Relaxed surfaces of ScCoSi (Pnma)

Miller indices refer to the conventional cell with roughly a = 6.4 Å, b = 3.9 Å, c = 6.9 Å. A slab's termination, or an adsorbate's site, needn't be the most stable one. Unless it was free, the lattice is the bulk crystal's, which may come from another functional.

A (101) slab with NH added as an adsorbate (Co16HNSc16Si16), relaxed in RPBE with the first 24 atoms held:
50
Lattice="8.0242 0 0 0 9.4743 0 0 0 22.6093" pbc="T T F"
Sc 1.003 3.869 6.282
Sc 5.015 3.869 6.282
Si 1.003 6.703 6.26
Si 5.015 6.703 6.26
Sc 3.009 8.78 6.333
Sc 7.021 8.78 6.333
Co 3.009 2.109 6.952
Co 7.021 2.109 6.952
Si 1.003 1.068 7.142
Si 5.015 1.068 7.142
Co 3.009 6.264 7.253
Co 7.021 6.264 7.253
Co 1.003 8.228 8.029
Co 5.015 8.228 8.029
Si 3.009 4.014 8.153
Si 7.021 4.014 8.153
Co 1.003 2.902 8.759
Co 5.015 2.902 8.759
Sc 1.003 5.689 9.136
Sc 5.015 5.689 9.136
Si 3.009 7.618 9.145
Si 7.021 7.618 9.145
Sc 3.009 1 9.185
Sc 7.021 1 9.185
Si 1.003 1.876 10.944
Sc 1.003 8.49 10.898
Sc 5.015 8.477 10.932
Si 5.016 1.857 10.951
Sc 3.029 3.805 10.991
Sc 7.002 3.804 10.991
Co 3.001 6.581 11.365
Co 7.03 6.58 11.365
Si 1.003 5.501 11.871
Co 3.007 1.24 12.038
Co 7.025 1.24 12.038
Si 5.015 5.467 12.074
Co 1.003 3.224 12.834
Co 5.016 3.194 12.852
Si 2.999 8.413 12.921
Si 7.031 8.413 12.921
Co 1.003 7.355 13.223
Co 5.015 7.419 13.161
Sc 1.004 0.703 13.746
Sc 5.016 0.681 13.784
Si 3.01 2.721 13.832
Si 7.021 2.721 13.832
Sc 2.756 5.534 14.001
Sc 7.275 5.533 14.001
N 1.004 6.209 14.934
H 1.003 6.791 15.782

A (101) slab with NH added as an adsorbate (Co16HNSc16Si16), relaxed in RPBE with the first 24 atoms held:
50
Lattice="8.0242 0 0 0 9.4743 0 0 0 22.6093" pbc="T T F"
Sc 1.003 3.869 6.282
Sc 5.015 3.869 6.282
Si 1.003 6.703 6.26
Si 5.015 6.703 6.26
Sc 3.009 8.78 6.333
Sc 7.021 8.78 6.333
Co 3.009 2.109 6.952
Co 7.021 2.109 6.952
Si 1.003 1.068 7.142
Si 5.015 1.068 7.142
Co 3.009 6.264 7.253
Co 7.021 6.264 7.253
Co 1.003 8.228 8.029
Co 5.015 8.228 8.029
Si 3.009 4.014 8.153
Si 7.021 4.014 8.153
Co 1.003 2.902 8.759
Co 5.015 2.902 8.759
Sc 1.003 5.689 9.136
Sc 5.015 5.689 9.136
Si 3.009 7.618 9.145
Si 7.021 7.618 9.145
Sc 3.009 1 9.185
Sc 7.021 1 9.185
Sc 1.033 8.487 10.944
Sc 4.985 8.487 10.944
Si 1.012 1.846 10.981
Si 5.006 1.846 10.981
Sc 3.009 3.77 10.968
Sc 7.021 3.76 10.968
Co 7.021 6.55 11.34
Co 3.009 6.561 11.355
Si 1.006 5.442 11.947
Si 5.012 5.442 11.947
Co 7.021 1.239 12.013
Co 3.009 1.192 12.065
Co 0.999 3.188 12.884
Co 5.018 3.188 12.884
Si 7.021 8.368 12.889
Si 3.009 8.429 13.065
Co 1.005 7.353 13.152
Co 5.013 7.353 13.152
Si 3.009 2.699 13.795
Sc 3.009 5.565 13.809
Sc 7.022 5.598 13.806
Si 7.021 2.743 13.897
Sc 0.804 0.68 13.995
Sc 5.214 0.679 13.998
N 7.021 1.356 15.12
H 7.023 1.656 16.104

A (101) slab with NH2 added as an adsorbate (Co16H2NSc16Si16), relaxed in RPBE with the first 24 atoms held:
51
Lattice="8.0242 0 0 0 9.4743 0 0 0 22.6093" pbc="T T F"
Sc 1.003 3.869 6.282
Sc 5.015 3.869 6.282
Si 1.003 6.703 6.26
Si 5.015 6.703 6.26
Sc 3.009 8.78 6.333
Sc 7.021 8.78 6.333
Co 3.009 2.109 6.952
Co 7.021 2.109 6.952
Si 1.003 1.068 7.142
Si 5.015 1.068 7.142
Co 3.009 6.264 7.253
Co 7.021 6.264 7.253
Co 1.003 8.228 8.029
Co 5.015 8.228 8.029
Si 3.009 4.014 8.153
Si 7.021 4.014 8.153
Co 1.003 2.902 8.759
Co 5.015 2.902 8.759
Sc 1.003 5.689 9.136
Sc 5.015 5.689 9.136
Si 3.009 7.618 9.145
Si 7.021 7.618 9.145
Sc 3.009 1 9.185
Sc 7.021 1 9.185
Sc 1.003 8.475 10.929
Sc 5.015 8.462 10.932
Si 1.003 1.85 10.961
Si 5.015 1.862 10.95
Sc 2.992 3.788 10.978
Sc 7.038 3.788 10.978
Co 3.027 6.579 11.366
Co 7.003 6.579 11.366
Si 5.015 5.465 11.9
Si 1.003 5.471 11.996
Co 3.016 1.242 12.069
Co 7.014 1.242 12.069
Co 5.015 3.22 12.829
Co 1.003 3.204 12.855
Si 3.023 8.405 12.948
Si 7.008 8.405 12.948
Co 1.003 7.386 13.167
Co 5.015 7.29 13.262
Sc 1.003 0.678 13.771
Sc 5.015 0.716 13.756
Si 3.011 2.765 13.844
Si 7.019 2.765 13.844
Sc 3.037 5.612 13.895
Sc 6.993 5.612 13.895
N 5.015 6.093 15.038
H 5.015 5.076 15.249
H 5.015 6.593 15.929
